Relaxed structures from a DFT study of Ag on Ru's site at the basal ⟨a⟩ edge dislocation in Ru (P63/mmc)

They can include metastable forms and reference structures, such as a clean host or a free molecule. Learned potentials proposed many of the starting structures, and made any amorphous part.

The host alone in the dipole's cell (Ru744), relaxed in PBEsol:
744
Lattice="41.8698 0 0 0.0729 25.5336 2.3305 0 0 9.3219" pbc="T T T"
Ru 9.9 5.577 0.554
Ru 4.471 1.298 0.74
Ru 15.733 1.311 0.733
Ru 7.262 1.406 0.698
Ru 10.095 1.443 0.69
Ru 12.937 1.419 0.696
Ru 4.173 5.471 0.749
Ru 16.022 5.474 0.738
Ru 7.103 5.578 0.681
Ru 13.245 5.621 0.669
Ru 26.879 0.746 0.822
Ru 29.653 0.678 0.839
Ru 32.44 0.684 0.839
Ru 35.215 0.752 0.82
Ru 24.102 0.865 0.804
Ru 37.989 0.869 0.803
Ru 21.319 1.009 0.784
Ru 40.768 1.008 0.784
Ru 1.676 1.15 0.764
Ru 18.534 1.159 0.763
Ru 29.698 4.915 0.788
Ru 32.416 4.92 0.789
Ru 26.981 4.971 0.785
Ru 35.134 4.976 0.785
Ru 24.264 5.072 0.781
Ru 37.849 5.077 0.781
Ru 21.541 5.201 0.775
Ru 40.57 5.202 0.775
Ru 1.43 5.335 0.768
Ru 18.814 5.339 0.766
Ru 8.628 3.496 1.405
Ru 11.547 3.532 1.365
Ru 31.076 15.544 1.429
Ru 28.512 15.558 1.447
Ru 0.19 3.17 1.537
Ru 20.036 3.173 1.536
Ru 2.963 3.311 1.514
Ru 17.249 3.324 1.504
Ru 5.788 3.47 1.456
Ru 14.428 3.473 1.461
Ru 31.062 7.032 1.546
Ru 25.691 7.139 1.548
Ru 28.375 7.061 1.546
Ru 33.751 7.064 1.547
Ru 36.436 7.144 1.549
Ru 28.44 11.312 1.517
Ru 31.072 11.28 1.512
Ru 33.706 11.315 1.518
Ru 25.809 11.398 1.529
Ru 36.338 11.405 1.531
Ru 23.187 11.537 1.545
Ru 38.963 11.541 1.546
Ru 33.651 15.555 1.456
Ru 25.926 15.668 1.499
Ru 36.231 15.685 1.505
Ru 23.345 15.845 1.531
Ru 38.817 15.849 1.534
Ru 28.303 2.821 1.577
Ru 31.051 2.791 1.58
Ru 33.801 2.825 1.576
Ru 25.554 2.906 1.566
Ru 36.548 2.911 1.566
Ru 22.799 3.031 1.552
Ru 39.3 3.033 1.553
Ru 23.013 7.254 1.551
Ru 39.115 7.257 1.551
Ru 20.35 7.39 1.56
Ru 41.781 7.389 1.557
Ru 2.553 7.53 1.575
Ru 17.712 7.539 1.58
Ru 5.15 7.698 1.622
Ru 15.136 7.723 1.635
Ru 20.576 11.691 1.563
Ru 41.577 11.687 1.561
Ru 2.316 11.837 1.58
Ru 17.971 11.848 1.583
Ru 4.92 11.984 1.602
Ru 15.368 11.998 1.605
Ru 7.533 12.089 1.621
Ru 10.146 12.115 1.636
Ru 12.755 12.094 1.623
Ru 20.738 16.004 1.55
Ru 41.429 15.999 1.55
Ru 2.19 16.139 1.561
Ru 18.112 16.149 1.561
Ru 4.835 16.262 1.568
Ru 7.492 16.349 1.574
Ru 15.468 16.272 1.569
Ru 10.153 16.379 1.577
Ru 12.812 16.355 1.575
Ru 7.663 7.888 1.708
Ru 12.62 7.873 1.74
Ru 10.159 7.818 1.769
Ru 11.422 5.6 2.842
Ru 8.68 5.588 2.918
Ru 28.591 17.645 2.932
Ru 31.086 17.718 2.886
Ru 33.555 17.657 2.934
Ru 8.665 1.425 3.028
Ru 11.523 1.447 3.008
Ru 14.332 1.374 3.049
Ru 5.598 5.536 3.048
Ru 28.466 13.443 3.033
Ru 31.077 13.42 3.021
Ru 33.689 13.446 3.037
Ru 26.084 17.807 3.018
Ru 36.075 17.835 3.035
Ru 25.491 0.802 3.143
Ru 36.6 0.806 3.144
Ru 22.711 0.935 3.125
Ru 39.378 0.937 3.123
Ru 0.287 1.079 3.105
Ru 19.927 1.083 3.104
Ru 3.072 1.224 3.084
Ru 17.134 1.235 3.081
Ru 5.876 1.366 3.051
Ru 28.34 4.937 3.118
Ru 31.057 4.91 3.119
Ru 33.775 4.941 3.117
Ru 25.622 5.018 3.114
Ru 36.492 5.023 3.114
Ru 22.904 5.135 3.109
Ru 39.209 5.138 3.109
Ru 0.062 5.268 3.103
Ru 20.179 5.269 3.102
Ru 2.804 5.402 3.094
Ru 17.423 5.408 3.087
Ru 14.637 5.551 3.055
Ru 28.409 9.181 3.082
Ru 31.068 9.156 3.08
Ru 33.728 9.185 3.083
Ru 25.753 9.265 3.088
Ru 36.386 9.271 3.088
Ru 23.109 9.389 3.096
Ru 39.031 9.393 3.096
Ru 20.483 9.535 3.108
Ru 41.662 9.532 3.106
Ru 2.405 9.682 3.123
Ru 17.877 9.694 3.126
Ru 25.853 13.54 3.052
Ru 36.302 13.548 3.054
Ru 23.25 13.69 3.074
Ru 38.906 13.694 3.076
Ru 20.646 13.848 3.095
Ru 41.514 13.844 3.095
Ru 2.259 13.99 3.111
Ru 18.035 14.001 3.112
Ru 4.883 14.128 3.126
Ru 15.412 14.139 3.128
Ru 7.515 14.218 3.139
Ru 12.781 14.225 3.141
Ru 10.149 14.255 3.146
Ru 23.505 17.998 3.076
Ru 38.665 18.003 3.083
Ru 20.871 18.149 3.099
Ru 41.309 18.143 3.099
Ru 2.106 18.274 3.106
Ru 18.207 18.285 3.106
Ru 4.784 18.389 3.108
Ru 15.529 18.399 3.109
Ru 7.47 18.469 3.11
Ru 10.157 18.503 3.111
Ru 12.845 18.476 3.111
Ru 23.964 22.216 3.148
Ru 38.25 22.218 3.148
Ru 21.184 22.365 3.122
Ru 41.029 22.362 3.119
Ru 1.918 22.498 3.104
Ru 18.418 22.508 3.105
Ru 4.67 22.621 3.092
Ru 15.664 22.633 3.09
Ru 7.418 22.708 3.08
Ru 10.166 22.744 3.077
Ru 12.916 22.716 3.081
Ru 28.269 0.706 3.165
Ru 31.045 0.668 3.172
Ru 33.83 0.711 3.159
Ru 4.992 9.849 3.151
Ru 15.295 9.866 3.158
Ru 7.577 9.971 3.202
Ru 10.145 9.992 3.228
Ru 12.716 9.982 3.209
Ru 26.804 22.048 3.213
Ru 35.439 22.072 3.188
Ru 29.651 22.044 3.258
Ru 32.563 22.01 3.283
Ru 10.095 3.496 3.707
Ru 12.965 3.523 3.729
Ru 4.374 3.387 3.818
Ru 15.847 3.402 3.819
Ru 7.219 3.535 3.766
Ru 29.757 11.286 3.844
Ru 32.388 11.289 3.843
Ru 29.798 15.538 3.765
Ru 32.359 15.541 3.765
Ru 27.219 15.6 3.803
Ru 34.942 15.607 3.812
Ru 24.638 15.757 3.849
Ru 6.003 24.779 3.837
Ru 14.339 24.793 3.835
Ru 8.776 24.852 3.819
Ru 11.563 24.856 3.817
Ru 29.678 2.797 3.911
Ru 32.426 2.8 3.909
Ru 26.929 2.857 3.902
Ru 35.174 2.863 3.902
Ru 24.178 2.965 3.89
Ru 37.923 2.969 3.89
Ru 21.419 3.101 3.875
Ru 40.679 3.101 3.876
Ru 1.574 3.241 3.858
Ru 18.645 3.248 3.851
Ru 29.718 7.038 3.877
Ru 32.407 7.041 3.877
Ru 27.032 7.095 3.877
Ru 35.094 7.098 3.878
Ru 24.351 7.192 3.88
Ru 37.776 7.198 3.88
Ru 21.679 7.32 3.885
Ru 40.45 7.322 3.884
Ru 1.236 7.457 3.894
Ru 19.028 7.463 3.896
Ru 3.858 7.609 3.922
Ru 16.418 7.627 3.931
Ru 27.124 11.348 3.852
Ru 35.023 11.35 3.854
Ru 24.496 11.463 3.868
Ru 37.652 11.47 3.869
Ru 21.88 11.614 3.884
Ru 40.271 11.614 3.884
Ru 1.012 11.761 3.901
Ru 19.273 11.769 3.903
Ru 3.618 11.914 3.922
Ru 16.671 11.926 3.925
Ru 6.225 12.043 3.942
Ru 14.065 12.057 3.946
Ru 37.52 15.77 3.851
Ru 22.045 15.927 3.872
Ru 40.12 15.926 3.873
Ru 0.872 16.07 3.886
Ru 19.427 16.078 3.887
Ru 3.51 16.204 3.895
Ru 16.792 16.215 3.896
Ru 6.163 16.311 3.902
Ru 14.141 16.321 3.902
Ru 8.822 16.374 3.906
Ru 11.482 16.375 3.907
Ru 25.163 20.054 3.914
Ru 37.018 20.066 3.911
Ru 22.413 20.199 3.89
Ru 39.795 20.197 3.889
Ru 0.649 20.329 3.882
Ru 19.677 20.338 3.882
Ru 3.369 20.455 3.876
Ru 16.955 20.466 3.876
Ru 6.086 20.557 3.872
Ru 8.803 20.618 3.869
Ru 11.521 20.618 3.868
Ru 14.238 20.566 3.872
Ru 25.485 24.225 3.92
Ru 36.746 24.236 3.92
Ru 22.684 24.381 3.895
Ru 39.541 24.381 3.893
Ru 0.45 24.524 3.873
Ru 19.899 24.53 3.872
Ru 3.228 24.663 3.855
Ru 17.115 24.674 3.852
Ru 6.408 7.809 3.983
Ru 13.884 7.835 4.021
Ru 8.841 12.116 3.961
Ru 11.449 12.112 3.962
Ru 34.243 19.921 3.964
Ru 28.156 19.956 4.012
Ru 28.278 24.123 3.964
Ru 31.117 24.094 3.968
Ru 33.954 24.125 3.956
Ru 8.9 7.882 4.086
Ru 11.399 7.853 4.086
Ru 30.942 19.965 4.11
Ru 10.269 5.571 5.209
Ru 29.826 17.68 5.233
Ru 32.325 17.654 5.231
Ru 10.099 1.441 5.35
Ru 13.051 5.58 5.301
Ru 27.34 17.703 5.3
Ru 34.816 17.721 5.333
Ru 21.318 1.009 5.445
Ru 40.767 1.008 5.445
Ru 1.677 1.151 5.426
Ru 18.533 1.158 5.423
Ru 4.471 1.296 5.399
Ru 15.732 1.314 5.398
Ru 7.263 1.408 5.362
Ru 12.938 1.415 5.354
Ru 29.699 4.918 5.45
Ru 32.416 4.917 5.449
Ru 26.981 4.971 5.446
Ru 35.133 4.976 5.447
Ru 24.264 5.072 5.442
Ru 37.85 5.077 5.442
Ru 21.542 5.2 5.436
Ru 40.57 5.203 5.436
Ru 1.424 5.335 5.429
Ru 18.805 5.34 5.428
Ru 4.2 5.466 5.408
Ru 16.055 5.485 5.403
Ru 6.974 5.611 5.356
Ru 27.08 9.217 5.416
Ru 29.738 9.161 5.411
Ru 32.398 9.161 5.412
Ru 35.057 9.222 5.416
Ru 24.429 9.324 5.422
Ru 37.71 9.328 5.423
Ru 21.794 9.46 5.431
Ru 40.349 9.462 5.431
Ru 1.101 9.605 5.444
Ru 19.176 9.613 5.447
Ru 29.772 13.424 5.356
Ru 32.38 13.419 5.356
Ru 27.157 13.481 5.373
Ru 34.997 13.49 5.376
Ru 24.551 13.613 5.394
Ru 37.604 13.618 5.395
Ru 21.949 13.77 5.415
Ru 40.209 13.77 5.416
Ru 0.951 13.918 5.434
Ru 19.341 13.925 5.434
Ru 3.569 14.062 5.449
Ru 24.804 17.913 5.388
Ru 37.364 17.921 5.395
Ru 22.193 18.076 5.422
Ru 39.985 18.074 5.423
Ru 0.77 18.21 5.434
Ru 19.542 18.218 5.433
Ru 3.444 18.335 5.438
Ru 16.869 18.346 5.438
Ru 6.126 18.435 5.44
Ru 14.188 18.442 5.441
Ru 8.813 18.493 5.441
Ru 11.501 18.498 5.441
Ru 0.54 22.431 5.442
Ru 19.799 22.438 5.442
Ru 3.295 22.563 5.428
Ru 17.04 22.574 5.428
Ru 6.044 22.67 5.416
Ru 8.793 22.734 5.409
Ru 11.54 22.739 5.407
Ru 14.29 22.68 5.416
Ru 26.879 0.745 5.482
Ru 29.655 0.68 5.501
Ru 32.442 0.682 5.499
Ru 35.214 0.753 5.481
Ru 24.102 0.865 5.465
Ru 37.99 0.869 5.463
Ru 3.703 9.761 5.466
Ru 16.585 9.782 5.469
Ru 6.28 9.925 5.505
Ru 14.003 9.938 5.516
Ru 16.725 14.075 5.451
Ru 6.198 14.183 5.463
Ru 8.833 14.245 5.474
Ru 14.097 14.189 5.466
Ru 11.464 14.25 5.474
Ru 25.37 22.137 5.498
Ru 36.843 22.144 5.501
Ru 22.573 22.291 5.466
Ru 39.644 22.29 5.461
Ru 8.864 9.995 5.552
Ru 11.425 9.997 5.553
Ru 28.25 22.013 5.587
Ru 31.119 22.039 5.611
Ru 33.996 21.997 5.554
Ru 8.653 3.524 6.037
Ru 5.778 3.459 6.131
Ru 11.563 3.492 6.06
Ru 14.411 3.491 6.104
Ru 31.077 15.544 6.09
Ru 28.506 15.554 6.11
Ru 33.645 15.562 6.115
Ru 10.172 24.867 6.146
Ru 28.303 2.821 6.237
Ru 31.052 2.791 6.241
Ru 33.8 2.825 6.238
Ru 25.555 2.905 6.227
Ru 36.548 2.911 6.227
Ru 22.8 3.03 6.213
Ru 39.3 3.033 6.214
Ru 0.189 3.17 6.199
Ru 20.034 3.174 6.195
Ru 2.967 3.313 6.171
Ru 17.253 3.323 6.17
Ru 31.063 7.032 6.207
Ru 25.691 7.139 6.209
Ru 28.375 7.061 6.207
Ru 33.75 7.065 6.208
Ru 36.436 7.144 6.209
Ru 23.013 7.254 6.212
Ru 39.115 7.258 6.212
Ru 20.35 7.39 6.219
Ru 41.782 7.389 6.219
Ru 2.556 7.528 6.234
Ru 17.717 7.541 6.242
Ru 28.44 11.312 6.177
Ru 31.072 11.28 6.172
Ru 33.706 11.316 6.179
Ru 25.809 11.399 6.19
Ru 36.338 11.404 6.192
Ru 23.187 11.538 6.206
Ru 38.962 11.541 6.207
Ru 20.576 11.691 6.224
Ru 41.577 11.687 6.222
Ru 2.316 11.837 6.241
Ru 17.971 11.849 6.244
Ru 25.927 15.673 6.161
Ru 36.231 15.682 6.166
Ru 23.345 15.845 6.193
Ru 38.817 15.85 6.194
Ru 20.738 16.004 6.211
Ru 41.43 15.999 6.211
Ru 2.19 16.139 6.222
Ru 18.112 16.15 6.222
Ru 4.835 16.262 6.229
Ru 7.493 16.349 6.235
Ru 15.468 16.273 6.23
Ru 10.152 16.379 6.238
Ru 12.812 16.355 6.236
Ru 23.794 20.13 6.23
Ru 38.414 20.13 6.224
Ru 21.039 20.269 6.216
Ru 41.157 20.263 6.215
Ru 2.01 20.393 6.209
Ru 18.315 20.404 6.209
Ru 4.727 20.509 6.204
Ru 15.597 20.52 6.204
Ru 7.445 20.593 6.201
Ru 10.162 20.625 6.199
Ru 12.879 20.599 6.2
Ru 24.083 24.304 6.237
Ru 38.146 24.308 6.235
Ru 21.291 24.456 6.213
Ru 40.931 24.453 6.213
Ru 1.84 24.594 6.195
Ru 18.506 24.603 6.193
Ru 4.617 24.726 6.175
Ru 15.727 24.736 6.175
Ru 7.388 24.823 6.159
Ru 12.948 24.831 6.153
Ru 5.148 7.696 6.282
Ru 15.139 7.734 6.302
Ru 4.92 11.984 6.263
Ru 15.369 11.998 6.266
Ru 7.533 12.088 6.28
Ru 10.144 12.115 6.297
Ru 12.755 12.094 6.286
Ru 26.579 19.987 6.262
Ru 35.618 19.996 6.272
Ru 29.694 24.089 6.31
Ru 32.551 24.109 6.29
Ru 26.885 24.163 6.269
Ru 35.341 24.166 6.268
Ru 10.139 7.82 6.431
Ru 7.669 7.877 6.381
Ru 12.633 7.89 6.387
Ru 32.526 19.946 6.405
Ru 29.789 19.934 6.478
Ru 8.727 5.606 7.514
Ru 31.065 17.719 7.548
Ru 11.46 5.59 7.553
Ru 33.561 17.645 7.608
Ru 28.604 17.662 7.579
Ru 3.073 1.223 7.744
Ru 17.135 1.236 7.741
Ru 5.872 1.363 7.714
Ru 8.673 1.441 7.674
Ru 11.529 1.432 7.689
Ru 14.325 1.382 7.705
Ru 5.578 5.539 7.727
Ru 14.614 5.551 7.693
Ru 28.409 9.181 7.743
Ru 31.068 9.156 7.74
Ru 33.728 9.184 7.744
Ru 25.753 9.265 7.749
Ru 36.386 9.271 7.75
Ru 28.466 13.443 7.695
Ru 31.076 13.42 7.682
Ru 33.688 13.445 7.697
Ru 25.853 13.541 7.713
Ru 36.302 13.548 7.715
Ru 23.251 13.691 7.735
Ru 38.906 13.694 7.737
Ru 26.087 17.817 7.684
Ru 36.074 17.832 7.694
Ru 23.509 18 7.739
Ru 38.669 18.001 7.742
Ru 7.418 22.709 7.742
Ru 10.167 22.744 7.738
Ru 12.915 22.716 7.741
Ru 28.265 0.705 7.822
Ru 31.051 0.667 7.833
Ru 33.826 0.711 7.824
Ru 25.492 0.8 7.807
Ru 36.601 0.808 7.803
Ru 22.711 0.935 7.785
Ru 39.378 0.937 7.785
Ru 0.286 1.079 7.766
Ru 19.926 1.083 7.765
Ru 28.34 4.937 7.778
Ru 31.057 4.91 7.78
Ru 33.774 4.941 7.779
Ru 25.622 5.018 7.775
Ru 36.492 5.023 7.774
Ru 22.904 5.135 7.77
Ru 39.209 5.138 7.77
Ru 0.06 5.268 7.764
Ru 20.178 5.269 7.762
Ru 2.807 5.401 7.752
Ru 17.427 5.41 7.752
Ru 23.109 9.389 7.757
Ru 39.031 9.393 7.757
Ru 20.483 9.535 7.768
Ru 41.662 9.532 7.768
Ru 2.405 9.682 7.783
Ru 17.877 9.694 7.787
Ru 4.992 9.846 7.812
Ru 15.296 9.871 7.82
Ru 20.646 13.848 7.756
Ru 41.514 13.844 7.756
Ru 2.259 13.99 7.772
Ru 18.035 14.002 7.773
Ru 4.883 14.127 7.787
Ru 15.412 14.14 7.789
Ru 7.516 14.218 7.8
Ru 12.781 14.224 7.801
Ru 10.149 14.255 7.806
Ru 20.871 18.149 7.759
Ru 41.309 18.143 7.761
Ru 2.105 18.274 7.767
Ru 18.207 18.284 7.767
Ru 4.784 18.389 7.769
Ru 15.529 18.399 7.77
Ru 7.469 18.469 7.771
Ru 10.157 18.503 7.772
Ru 12.844 18.476 7.772
Ru 23.968 22.215 7.814
Ru 38.254 22.22 7.804
Ru 21.182 22.366 7.782
Ru 41.028 22.361 7.781
Ru 1.918 22.499 7.765
Ru 18.419 22.508 7.766
Ru 4.671 22.621 7.752
Ru 15.664 22.632 7.752
Ru 7.572 9.978 7.861
Ru 10.147 9.992 7.889
Ru 12.711 9.979 7.872
Ru 32.588 22.039 7.914
Ru 26.788 22.065 7.856
Ru 35.428 22.061 7.863
Ru 29.669 22.005 7.952
Ru 7.233 3.523 8.403
Ru 10.09 3.501 8.373
Ru 12.978 3.547 8.415
Ru 29.798 15.544 8.422
Ru 32.359 15.534 8.43
Ru 21.418 3.1 8.535
Ru 40.678 3.101 8.538
Ru 1.576 3.241 8.517
Ru 18.647 3.248 8.515
Ru 4.365 3.387 8.487
Ru 15.835 3.402 8.469
Ru 29.719 7.039 8.538
Ru 32.407 7.04 8.538
Ru 27.032 7.094 8.539
Ru 35.094 7.1 8.539
Ru 24.351 7.193 8.541
Ru 37.776 7.197 8.541
Ru 21.679 7.32 8.545
Ru 40.45 7.322 8.545
Ru 27.124 11.346 8.514
Ru 29.757 11.287 8.504
Ru 32.388 11.287 8.505
Ru 35.023 11.352 8.515
Ru 24.496 11.464 8.528
Ru 37.652 11.469 8.53
Ru 21.88 11.613 8.545
Ru 40.271 11.614 8.545
Ru 27.218 15.6 8.464
Ru 34.939 15.609 8.472
Ru 24.641 15.761 8.508
Ru 37.521 15.768 8.514
Ru 22.045 15.927 8.533
Ru 40.12 15.926 8.534
Ru 0.873 16.07 8.547
Ru 19.428 16.078 8.547
Ru 39.789 20.196 8.55
Ru 0.649 20.329 8.543
Ru 19.678 20.338 8.543
Ru 3.37 20.455 8.537
Ru 16.955 20.466 8.537
Ru 6.085 20.557 8.533
Ru 8.803 20.615 8.529
Ru 11.521 20.621 8.53
Ru 14.238 20.566 8.532
Ru 0.45 24.524 8.534
Ru 19.898 24.53 8.534
Ru 3.229 24.663 8.515
Ru 17.116 24.674 8.514
Ru 6.003 24.781 8.499
Ru 8.777 24.85 8.479
Ru 14.338 24.792 8.496
Ru 11.564 24.858 8.479
Ru 29.678 2.797 8.57
Ru 32.425 2.8 8.572
Ru 26.929 2.857 8.563
Ru 35.174 2.863 8.563
Ru 24.178 2.964 8.551
Ru 37.923 2.969 8.551
Ru 1.237 7.458 8.553
Ru 19.03 7.463 8.559
Ru 3.858 7.607 8.583
Ru 16.42 7.631 8.595
Ru 1.012 11.762 8.562
Ru 19.273 11.769 8.564
Ru 3.618 11.912 8.582
Ru 16.671 11.928 8.587
Ru 6.224 12.047 8.604
Ru 8.841 12.112 8.62
Ru 11.449 12.118 8.625
Ru 14.064 12.053 8.606
Ru 3.511 16.204 8.556
Ru 16.792 16.216 8.557
Ru 6.163 16.312 8.563
Ru 14.14 16.32 8.564
Ru 8.822 16.372 8.567
Ru 11.482 16.376 8.568
Ru 27.972 19.916 8.646
Ru 34.109 19.955 8.641
Ru 25.195 20.064 8.579
Ru 37.045 20.061 8.57
Ru 22.404 20.2 8.551
Ru 28.279 24.119 8.622
Ru 31.121 24.092 8.629
Ru 33.955 24.127 8.621
Ru 25.484 24.228 8.584
Ru 36.746 24.233 8.578
Ru 22.684 24.38 8.555
Ru 39.541 24.382 8.555
Ru 6.411 7.811 8.659
Ru 13.888 7.837 8.66
Ru 8.905 7.877 8.739
Ru 11.405 7.865 8.753
Ru 31.312 19.96 8.766
Ru 29.82 17.669 9.887
Ru 32.32 17.66 9.899
Ru 29.773 13.418 10.015
Ru 32.381 13.423 10.019
Ru 27.158 13.484 10.034
Ru 34.998 13.486 10.036
Ru 27.336 17.702 9.982
Ru 34.813 17.72 9.978
Ru 24.803 17.909 10.046
Ru 27.08 9.218 10.076
Ru 29.738 9.159 10.072
Ru 32.398 9.162 10.072
Ru 35.058 9.221 10.077
Ru 24.429 9.323 10.083
Ru 37.71 9.328 10.084
Ru 21.793 9.461 10.093
Ru 40.348 9.461 10.092
Ru 1.102 9.605 10.105
Ru 19.177 9.613 10.107
Ru 3.701 9.763 10.126
Ru 16.581 9.779 10.132
Ru 24.551 13.611 10.053
Ru 37.604 13.619 10.057
Ru 21.949 13.77 10.076
Ru 40.209 13.77 10.077
Ru 0.951 13.918 10.095
Ru 19.341 13.926 10.095
Ru 3.569 14.062 10.11
Ru 16.725 14.074 10.112
Ru 6.198 14.181 10.125
Ru 8.833 14.247 10.135
Ru 11.465 14.249 10.136
Ru 14.098 14.192 10.126
Ru 37.364 17.924 10.056
Ru 22.191 18.076 10.082
Ru 39.984 18.074 10.086
Ru 0.77 18.21 10.095
Ru 19.542 18.218 10.095
Ru 3.444 18.335 10.098
Ru 16.869 18.346 10.099
Ru 6.126 18.433 10.101
Ru 14.188 18.444 10.101
Ru 8.813 18.495 10.102
Ru 11.501 18.497 10.102
Ru 22.57 22.291 10.124
Ru 39.642 22.291 10.124
Ru 0.54 22.431 10.103
Ru 19.799 22.438 10.104
Ru 3.295 22.563 10.089
Ru 17.04 22.574 10.089
Ru 6.044 22.67 10.077
Ru 8.793 22.734 10.068
Ru 11.541 22.739 10.069
Ru 14.289 22.68 10.077
Ru 6.283 9.923 10.167
Ru 14.004 9.938 10.177
Ru 8.863 10.001 10.209
Ru 11.424 9.991 10.218
Ru 28.237 21.99 10.224
Ru 33.982 22.01 10.239
Ru 25.381 22.137 10.17
Ru 36.852 22.145 10.153
Ru 31.124 22.035 10.269
Ru 4.617 24.724 10.838
Ru 15.725 24.738 10.833
Ru 7.392 24.823 10.817
Ru 12.953 24.832 10.817
Ru 10.167 24.868 10.807
Ru 26.602 19.988 10.945
Ru 35.639 19.993 10.914
Ru 23.791 20.129 10.888
Ru 38.411 20.131 10.888
Ru 21.041 20.27 10.877
Ru 41.159 20.263 10.876
Ru 2.01 20.394 10.87
Ru 18.315 20.404 10.87
Ru 4.727 20.509 10.865
Ru 15.597 20.52 10.865
Ru 7.445 20.593 10.861
Ru 10.162 20.625 10.86
Ru 12.879 20.599 10.861
Ru 26.892 24.156 10.934
Ru 35.345 24.169 10.926
Ru 24.082 24.303 10.898
Ru 38.145 24.309 10.896
Ru 21.291 24.456 10.874
Ru 40.931 24.453 10.874
Ru 1.84 24.594 10.855
Ru 18.506 24.603 10.854
Ru 29.687 24.105 10.951
Ru 32.543 24.092 10.967
Ru 29.75 19.945 11.086
Ru 32.478 19.928 11.131
